Relaxed structures: amorphous Si56Al25Zr19 oxide

A learned potential made each cell by melting and quenching, and DFT then relaxed it at 0 K.

A cell of the glass, with its volume free (Al8O64Si19Zr7), relaxed in r2SCAN+rVV10:
98
Lattice="11.006 0 0 0 11.006 0 0 0 11.006" pbc="T T T"
O 3.61 5.484 0.115
O 6.226 8.657 0.086
O 10.024 1.974 0.174
Si 8.442 2.243 0.226
O 6.385 5.491 0.224
Si 7.804 8.988 0.244
O 4.423 10.499 0.229
Si 3.048 2.145 0.28
O 4.524 2.817 0.36
Zr 9.085 5.529 0.408
O 1.847 3.236 0.535
O 10.844 4.707 0.839
Zr 5.109 6.84 0.846
O 8.426 7.567 0.879
Zr 1.849 5.487 1.008
Al 0.153 2.955 1.058
O 1.122 7.257 1.336
O 8.31 10.054 1.32
Si 1.082 8.874 1.371
O 2.772 1.076 1.473
Si 3.599 10.69 1.608
O 7.861 2.037 1.712
O 2.58 9.428 1.728
O 8.592 5.663 2.423
O 3.587 6.396 2.362
Si 7.891 7.095 2.448
O 6.311 7.208 2.494
O 0.053 9.387 2.459
Al 9.404 9.706 2.638
O 0.06 2.873 2.783
O 4.579 10.832 2.878
O 1.943 4.708 3.185
Al 8.153 1.412 3.259
O 8.678 8.193 3.407
O 9.271 0.098 3.644
Si 3.336 5.516 3.674
Si 0.894 3.583 3.946
O 4.529 4.464 3.925
O 6.848 0.61 4.095
Si 5.254 0.435 4.225
O 4.678 1.936 4.575
O 8.826 2.257 4.725
O 1.786 2.553 4.753
Si 5.092 3.418 5.02
O 0.065 4.468 5.012
O 3.045 6.358 5.013
O 6.708 3.614 5.179
Al 8.906 7.946 5.176
O 4.948 10.457 5.437
O 9.982 9.323 5.451
Zr 9.055 0.298 5.711
O 9.759 6.594 5.709
O 7.264 7.893 5.688
O 2.145 10.779 5.721
Si 8.029 3.049 5.915
Al 1.59 1.425 6.008
O 10.904 0.733 6.235
Si 10.238 5.165 6.201
Al 3.605 9.941 6.342
Si 3.239 7.14 6.403
O 2.355 8.512 6.372
O 4.582 3.863 6.494
O 4.668 8.013 6.463
O 8.977 4.176 6.552
Zr 0.619 9.669 6.582
Si 6.216 7.521 6.807
O 7.753 1.729 6.915
O 6.103 5.945 7.11
O 8.515 10.122 7.278
O 2.534 1.901 7.355
O 0.13 5.403 7.546
Si 5.497 4.537 7.645
O 3.054 6.261 7.676
O 3.821 10.647 7.994
O 6.567 8.368 8.164
O 6.707 3.642 8.301
Si 3.513 1.252 8.419
Al 6.698 1.561 8.436
O 0.721 10.375 8.411
O 0.485 7.929 8.475
Si 7.575 9.651 8.459
O 4.978 1.912 8.586
O 6.445 10.768 8.761
Si 0.256 6.324 8.882
O 4.638 4.727 9.013
Al 3.39 6.026 9.389
Si 1.124 9.18 9.427
O 2.691 8.968 9.579
Zr 4.671 9.402 9.64
O 9.897 6.249 9.734
O 1.56 5.903 9.805
O 8.431 9.265 9.78
O 2.801 1.389 9.876
O 4.508 7.376 9.888
O 7.335 1.781 10.11
Zr 5.972 3.715 10.356
O 8.174 3.843 10.896
O 0.505 9.331 10.906

A cell of the glass, with its volume free (Al10O67Si20Zr6), relaxed in r2SCAN+rVV10:
103
Lattice="11.1435 0 0 0 11.1435 0 0 0 11.1435" pbc="T T T"
O 5.486 2.953 0.044
Si 5.598 8.838 0.038
Zr 0.874 1.047 0.113
Si 6.725 3.989 0.114
O 4.662 10.227 0.122
O 3.091 0.941 0.222
O 0.708 10.255 0.286
O 1.702 3.219 0.412
O 4.775 7.556 0.607
Si 10.919 8.971 0.591
O 10.384 4.132 0.654
Si 0.77 4.527 0.9
O 3.881 5.002 0.916
Zr 3.705 2.999 1.018
O 6.838 9.219 1.016
O 9.435 9.476 0.996
Si 8.049 10.296 0.95
Al 3.941 11.096 1.504
O 7.42 4.015 1.574
O 0.38 8.063 1.779
O 0.635 1.292 2.069
O 7.974 0.242 2.16
O 4.558 1.355 2.366
O 1.021 5.008 2.392
O 3.289 10.098 2.751
O 3.036 3.134 2.955
Si 7.145 4.028 3.143
Si 0.101 0.647 3.425
Al 0.346 8.582 3.378
Si 8.215 1.084 3.538
Al 2.123 4.505 3.547
O 11.11 10.207 3.492
O 7.501 2.532 3.609
O 5.618 4.42 3.553
O 9.797 1.292 3.793
Al 3.862 1.883 3.94
O 7.928 5.205 3.92
O 5.67 9.763 3.908
O 3.401 5.582 4.178
Si 4.067 9.921 4.158
O 1.228 1.073 4.553
O 10.209 4.364 4.563
O 0.446 7.565 4.705
O 7.514 0.312 4.766
Si 4.631 4.614 4.825
O 3.97 0.323 4.94
O 3.538 8.598 4.913
O 1.591 3.852 5.03
O 7.87 8.888 5.149
Si 6.792 10.045 5.058
O 4.321 3.059 5.249
Si 8.861 5.011 5.213
Al 3.415 6.941 5.436
Si 0.138 3.792 5.6
O 4.875 5.784 6.017
O 9.116 6.423 5.966
Si 0.854 1.117 6.133
O 8.34 3.905 6.263
O 11.012 2.398 6.367
Al 8.338 7.924 6.494
O 5.935 10.286 6.466
O 2.198 6.613 6.578
Zr 0.297 7.102 6.583
O 0.15 10.96 6.636
O 0.018 4.905 6.812
O 2.284 1.51 6.902
Zr 4.718 0.941 7.006
O 6.112 2.184 7.158
O 9.857 8.492 7.206
O 6.787 7.869 7.402
O 1.177 8.752 7.731
O 4.055 8.394 7.786
Al 10.838 9.815 7.829
Zr 7.639 3.168 7.935
Zr 5.468 6.366 8.043
Al 5.687 9.292 8.027
O 6.62 4.889 8.238
Si 2.201 2.189 8.428
O 1.815 3.78 8.388
Si 0.387 4.562 8.375
O 8.517 1.456 8.546
Si 2.629 8.786 8.552
O 5.197 10.938 8.641
O 0.457 6.163 8.743
O 3.725 1.78 8.862
O 10.271 3.835 9.01
O 2.716 10.281 9.109
O 10.079 10.519 9.201
O 1.105 1.455 9.289
O 4.27 6.002 9.564
O 5.969 8.548 9.648
Si 9.108 0.533 9.709
O 2.325 7.762 9.788
Al 3.919 0.149 9.855
Si 0.975 6.948 10.099
O 7.9 3.532 10.214
O 10.908 7.962 10.448
Al 9.617 3.295 10.537
O 9.965 1.551 10.748
O 7.931 11.076 10.67
O 6.268 5.525 11.04
O 1.252 5.745 11.088
Si 4.708 6.038 11.13

A cell of the glass, with its volume free (Al8O66Si20Zr7), relaxed in r2SCAN+rVV10:
101
Lattice="10.9436 0 0 0 10.9436 0 0 0 10.9436" pbc="T T T"
O 6.262 10.025 0.233
Al 2.168 6.648 0.286
O 8.303 1.236 0.497
O 2.859 5.107 0.788
O 9.896 3.403 0.896
Si 4.794 9.854 0.922
O 4.776 3.385 1.012
Zr 0.739 4.108 1.105
O 4.381 0.464 1.289
Zr 6.173 1.735 1.408
O 2.041 2.587 1.433
O 1.68 7.84 1.462
O 0.441 10.425 1.548
Si 9.052 2.22 1.582
Al 4.218 4.822 1.932
O 5.092 6.257 2.119
O 4.973 8.81 2.105
O 10.046 7.413 2.223
O 7.752 2.876 2.349
O 7.381 7.574 2.394
O 10.058 1.463 2.57
Si 0.673 7.294 2.611
O 6.714 0.355 2.698
O 1.043 5.651 2.661
Si 5.797 7.542 2.734
Zr 3.097 1.296 2.809
Si 10.804 0.067 2.932
Si 8.725 6.985 3.146
O 4.95 2.141 3.186
O 8.754 5.394 3.222
O 3.487 4.369 3.526
O 1.284 0.458 3.748
Al 7.926 4.014 3.841
O 3.968 10.729 3.771
O 9.879 10.193 3.903
O 0.899 7.995 4.047
O 0.627 3.584 4.132
Al 1.829 4.826 4.079
O 6.281 4.38 4.186
Zr 5.714 0.375 4.364
Al 4.832 3.513 4.44
O 5.639 7.739 4.362
O 8.837 7.681 4.594
O 2.862 2.055 4.792
O 9.046 3.131 4.901
Al 8.978 9.332 5.088
O 7.202 9.816 5.068
Si 1.688 1.044 5.288
O 1.853 5.981 5.328
Si 10.586 3.133 5.359
O 5.689 2.147 5.491
Si 1.586 7.547 5.465
O 3.017 8.315 5.524
Si 6.131 8.673 5.569
O 0.31 1.662 5.847
O 4.969 9.815 6.011
O 2.334 10.817 6.23
Si 3.376 9.572 6.44
O 4.327 4.024 6.45
O 10.876 4.068 6.668
O 6.65 7.854 6.834
O 0.81 8.097 6.782
O 9.466 9.55 6.759
Si 5.279 2.747 6.92
O 4.479 1.562 7.631
O 6.509 3.271 7.784
Si 3.829 5.012 7.779
O 2.278 5.317 7.805
O 4.82 6.283 7.765
O 3.424 9.171 8.004
Si 6.221 6.985 8.132
Zr 10.575 8.95 8.166
Zr 0.391 4.861 8.37
O 7.368 5.931 8.502
O 8.298 1.754 8.818
O 10.432 6.884 8.752
O 5.505 10.51 8.79
O 4.15 4.038 9.038
Si 4.737 0.935 9.093
O 9.51 4.419 9.057
Si 7.096 2.703 9.18
O 8.055 9.913 9.331
O 6.092 8.032 9.371
Si 2.93 8.767 9.485
Si 8.217 5.143 9.639
O 1.424 9.351 9.59
Si 6.538 9.566 9.632
O 10.457 10.889 9.663
Al 8.831 0.476 9.828
O 2.907 7.197 9.793
O 3.373 1.215 9.88
O 5.884 1.826 9.966
O 1.307 3.729 10.022
O 7.28 3.937 10.225
Si 10.124 6.934 10.402
Zr 3.222 3.125 10.531
O 10.164 8.504 10.627
O 3.766 9.428 10.707
O 8.709 6.232 10.752
O 0.456 6.016 10.927
Al 0.293 9.881 10.872

A cell of the glass, with its volume free (Al8O64Si19Zr7), relaxed in r2SCAN+rVV10:
98
Lattice="10.8764 0 0 0 10.8764 0 0 0 10.8764" pbc="T T T"
O 2.892 0.478 0.04
O 10.382 9.48 0.097
O 7.678 10.523 0.128
O 5.223 2.871 0.173
Si 9.303 10.679 0.353
Si 0.349 8.234 0.694
O 6.835 4.707 0.808
Al 1.138 5.454 0.759
Si 6.059 7.788 0.774
Al 6.118 10.635 1.032
Al 1.918 1.778 1.179
O 7.66 8.013 1.179
O 1.826 8.648 1.185
O 5.192 9.141 1.235
O 10.596 4.615 1.366
Si 4.733 2.369 1.643
O 4.839 0.755 1.728
Zr 3.228 9.927 1.707
O 3.198 2.766 1.815
O 5.517 6.706 1.811
O 9.49 0.315 1.87
O 10.284 7.622 1.881
O 2.221 5.795 2.046
O 1.622 0.294 2.141
Si 8.727 7.632 2.307
O 0.43 2.363 2.446
Si 10.233 3.584 2.526
O 8.74 2.876 2.632
O 5.942 2.781 2.734
Zr 6.296 5.097 2.684
Al 0.055 0.656 2.797
O 6.857 10.563 2.805
O 8.321 6.172 2.91
O 4.464 4.924 3.334
Si 3.041 5.691 3.421
Zr 7.479 1.616 3.51
O 8.597 8.684 3.526
O 3.675 9.697 3.604
O 10.217 4.317 4.022
O 3.279 7.161 4.086
Si 7.337 9.539 4.076
O 10.546 0.11 4.351
Al 8.87 5.426 4.396
O 2.174 4.848 4.519
O 1.391 8.984 4.516
Si 2.985 8.644 4.613
O 7.282 4.773 4.695
O 6.382 8.568 4.929
O 7.9 10.801 4.926
Si 0.389 9.949 5.325
O 7.331 2.187 5.457
O 9.884 6.224 5.552
Zr 0.726 4.629 5.711
O 0.871 2.635 5.891
O 10.256 8.879 6.041
O 3.396 8.897 6.148
Al 7.044 3.796 6.156
Al 8.029 0.812 6.446
Si 10.611 7.37 6.44
O 1.055 0.002 6.489
O 1.246 6.774 6.48
Al 6.217 7.749 6.496
Si 0.316 1.428 6.79
O 9.617 1.281 6.853
O 5.262 6.368 6.881
O 5.563 3.813 7.003
O 8.448 4.092 7.173
O 7.802 7.412 7.159
O 7.265 0.038 7.744
Si 3.756 8.935 7.717
O 5.403 8.874 7.66
O 0.862 4.565 7.786
Si 4.916 5.076 7.763
O 3.278 4.93 7.872
O 10.289 7.167 8.046
O 0.751 1.829 8.359
Si 8.665 7.213 8.512
O 2.945 7.779 8.521
O 3.405 10.324 8.468
Zr 1.566 6.377 8.623
Si 8.54 4.184 8.782
O 3.664 1.999 8.941
Zr 2.279 3.41 8.862
Zr 6.797 9.611 9.099
O 8.492 5.761 9.227
O 9.865 3.482 9.408
O 5.347 5.007 9.368
O 8.502 8.553 9.354
O 7.331 3.357 9.481
Si 3.867 0.526 9.593
Si 10.671 2.135 9.691
O 5.369 0.037 10.105
O 9.752 0.931 10.148
O 5.97 7.882 10.07
O 2.01 4.927 10.168
Si 6.165 4.033 10.385
O 0.62 6.929 10.594
O 1.071 2.476 10.652

A cell of the glass, with its volume free (Al10O67Si20Zr6), relaxed in r2SCAN+rVV10:
103
Lattice="11.2534 0 0 0 11.2534 0 0 0 11.2534" pbc="T T T"
Si 8.351 1.685 0.013
O 4.389 4.947 0.302
Zr 8.639 5.01 0.264
Si 5.319 6.249 0.28
Al 0.619 6.664 0.332
O 6.894 5.895 0.484
O 2.871 9.446 0.575
O 3.753 1.909 0.831
O 8.651 3.073 0.756
O 9.476 9.05 0.824
Si 8.255 10.114 0.772
O 8.875 0.413 0.968
O 2.14 6.209 1.29
O 4.785 7.313 1.46
Al 3.242 4.863 1.589
O 0.504 7.94 1.565
Zr 11.155 1.078 1.909
Zr 2.833 8.067 1.916
O 7.173 9.731 1.886
O 2.198 3.56 2.039
O 9.438 5.721 1.989
Si 10.591 8.971 2.011
Si 2.908 2.13 2.18
O 11.234 10.426 2.155
O 1.796 1.052 2.526
O 4.287 4.907 3.042
Zr 6.343 8.374 3.019
O 7.376 6.74 3.32
O 4.343 8.915 3.331
O 4.078 2.154 3.383
Si 8.619 5.722 3.371
O 9.908 8.527 3.383
O 10.291 1.913 3.486
O 8.097 4.227 3.66
Si 4.491 3.671 3.99
O 2.085 8.439 4.053
Si 3.352 9.402 4.518
O 3.27 10.978 4.54
O 9.134 11.042 4.51
O 5.87 3.421 4.742
O 9.599 6.136 4.655
O 6.849 9.156 4.713
Si 9.543 1.312 4.786
Al 10.157 7.826 4.886
Si 7.484 3.568 5.005
O 8.144 2.087 5.118
O 3.296 3.485 5.153
Al 8.102 10.061 5.441
O 0.745 4.39 5.524
Zr 3.477 1.36 5.576
O 2.875 5.964 5.618
O 0.329 7.191 5.694
Al 2.077 7.484 5.77
Al 10.748 5.509 5.925
Si 2.283 4.521 5.987
O 3.471 8.811 6.035
O 10.52 1.367 6.112
O 9.376 8.824 6.171
O 7.782 4.438 6.283
O 5.142 1.054 6.526
O 1.866 1.056 6.619
O 7.444 10.967 6.829
O 0.244 10.233 6.873
Si 0.362 0.615 7.035
Si 6.531 1.002 7.382
O 2.496 3.882 7.446
O 9.974 5.453 7.412
Si 10.376 9.225 7.491
O 2.318 7.546 7.707
Al 3.781 8.594 7.81
O 7.049 2.429 7.852
O 5.474 8.144 7.867
Al 7.465 4.199 7.988
O 11.063 7.984 8.236
O 6.217 5.413 8.279
O 9.371 9.942 8.497
O 0.134 0.919 8.607
Zr 7.464 9.566 8.724
O 6.194 0.129 8.782
O 0.905 5.602 8.788
Si 6.141 6.914 8.784
Si 1.135 7.223 8.789
Al 1.57 3.964 8.875
Al 10.277 5.038 9.041
O 7.604 7.616 9.026
O 11.107 3.387 9.147
O 3.366 9.629 9.101
O 8.569 4.526 9.44
O 4.556 1.866 9.666
Si 10.746 1.878 9.735
O 9.137 1.61 9.837
O 5.193 7.038 10.116
Si 5.629 0.772 10.19
O 2.313 3.177 10.189
O 1.398 7.577 10.309
O 2.463 0.45 10.404
Si 3.345 10.329 10.542
Si 3.19 1.914 10.553
O 7.554 10.078 10.588
O 10.519 5.749 10.791
O 4.876 10.803 10.927
O 6.77 1.487 11.05
O 0.02 1.702 11.25

A cell of the glass, with its volume free (Al8O64Si19Zr7), relaxed in r2SCAN+rVV10:
98
Lattice="10.9748 0 0 0 10.9748 0 0 0 10.9748" pbc="T T T"
Si 5.088 4.277 0.323
O 7.236 10.313 0.344
Si 10.33 3.498 0.404
Zr 10.734 7.471 0.588
O 8.92 8.757 0.764
O 3.047 9.885 0.9
O 6.44 3.903 1.13
O 0.714 3.609 1.288
O 9.085 3.669 1.387
O 3.855 4.184 1.386
O 7.337 6.491 1.398
Si 8.017 9.88 1.736
O 1.097 0.471 1.784
O 3.486 1.539 1.825
Si 2.67 0.144 1.857
O 1.511 6.176 2.008
Zr 2.673 8.2 1.98
Si 7.662 3.518 2.055
O 9.797 6.591 2.112
O 0.548 8.681 2.198
Si 1.248 4.62 2.424
O 4.572 7.958 2.427
O 9.087 10.821 2.45
Si 3.704 3.006 2.468
O 7.334 2.058 2.654
O 7.022 9.143 2.749
Al 8.064 6.319 2.997
O 2.345 3.597 3.218
Zr 10.905 10.786 3.22
O 2.915 10.328 3.33
O 7.878 4.507 3.373
Si 5.878 8.128 3.372
O 4.94 2.957 3.48
O 0.261 4.751 3.723
O 5.62 0.469 3.782
Si 6.192 1.941 3.831
Zr 0.016 7.168 3.769
O 6.583 6.828 3.877
O 2.017 7.648 4.326
O 0.337 1.429 4.379
O 9.074 6.802 4.44
Al 4.349 10.474 4.354
O 10.49 9.249 4.567
O 5.238 8.944 4.707
Zr 0.927 3.212 4.992
Al 7.986 3.851 5.03
O 6.908 2.515 5.156
O 9.64 3.576 5.621
O 2.4 5.088 5.581
O 3.146 2.633 5.731
O 5.006 4.865 5.7
O 0.09 6.597 5.817
O 7.677 5.294 6.02
O 4.043 10.916 5.991
Al 9.796 9.439 6.147
Si 3.599 4.217 6.23
Al 9.249 6.427 6.172
Zr 1.994 6.997 6.239
O 8.573 10.581 6.591
Si 3.479 1.272 6.736
Si 6.189 5.362 6.753
Zr 5.259 8.734 6.805
O 0.724 3.502 6.967
O 9.277 7.972 7.038
O 3.46 8.14 7.03
O 1.961 0.842 7.146
O 6.045 6.958 7.078
Si 10.147 3.803 7.173
O 0.135 9.723 7.316
O 9.676 5.313 7.637
O 4.527 1.766 7.805
O 3.549 4.292 7.816
O 6.228 4.267 7.908
O 6.33 10.049 7.927
Si 7.849 10.559 8.024
Si 1.1 10.827 8.069
O 9.458 2.924 8.303
O 1.105 7.567 8.326
Al 4.872 3.332 8.504
Al 10.242 8.326 8.559
O 10.973 0.766 8.798
O 8.232 0.875 8.94
O 2.18 9.962 8.969
O 8.606 9.414 9.059
Si 9.664 1.595 9.201
Al 9.239 5.475 9.379
Si 1.589 8.559 9.574
O 9.692 7.112 9.764
O 7.651 5.367 9.954
O 0.091 9.066 10.065
O 4.835 3.195 10.189
O 6.784 7.87 10.215
O 10.453 4.714 10.348
Si 7.842 9.034 10.463
O 10.014 2.065 10.7
O 5.242 5.825 10.837
Si 6.791 6.357 10.884
O 1.982 7.697 10.919
